Relaxed crystal structures

HfN (R-3m), relaxed in r2SCAN:
{"group": "R-3m", "cell": {"a": 3.155, "c": 40.444}, "sites": [["Hf", "3a", 0, 0, 0], ["Hf", "6c", 0, 0, 0.2671], ["Hf", "6c", 0, 0, 0.1333], ["N", "6c", 0, 0, 0.3648], ["N", "6c", 0, 0, 0.433], ["N", "3b", 0, 0, 0.5]]}

Hf8N7 (P-3m1), relaxed in r2SCAN:
{"group": "P-3m1", "cell": {"a": 6.31, "c": 5.388}, "sites": [["Hf", "6i", 0.169, 0.831, 0.2525], ["Hf", "2d", "1/3", "2/3", 0.7584], ["N", "3e", 0.5, 0, 0], ["N", "1b", 0, 0, 0.5], ["N", "3f", 0.5, 0, 0.5]]}

Hf11N12 (R-3m), relaxed in r2SCAN:
{"group": "R-3m", "cell": {"a": 6.304, "c": 23.97}, "sites": [["Hf", "9e", 0.5, 0, 0], ["Hf", "6c", 0, 0, 0.2204], ["Hf", "18h", 0.5024, 0.4976, 0.2232], ["N", "6c", 0, 0, 0.386], ["N", "18h", 0.4928, 0.5072, 0.3883], ["N", "3b", 0, 0, 0.5], ["N", "9d", 0.5, 0, 0.5]]}

HfN (P63/mmc), relaxed in r2SCAN:
{"group": "P6_3/mmc", "cell": {"a": 3.158, "c": 21.521}, "sites": [["Hf", "2a", 0, 0, 0], ["Hf", "4f", "1/3", "2/3", 0.6244], ["Hf", "2b", 0, 0, 0.25], ["N", "4f", "1/3", "2/3", 0.059], ["N", "4f", "1/3", "2/3", 0.1872]]}

HfN (R-3m), relaxed in PBEsol:
{"group": "R-3m", "cell": {"a": 3.144, "c": 24.012}, "sites": [["Hf", "3a", 0, 0, 0], ["Hf", "6c", 0, 0, 0.2228], ["N", "6c", 0, 0, 0.3867], ["N", "3b", 0, 0, 0.5]]}
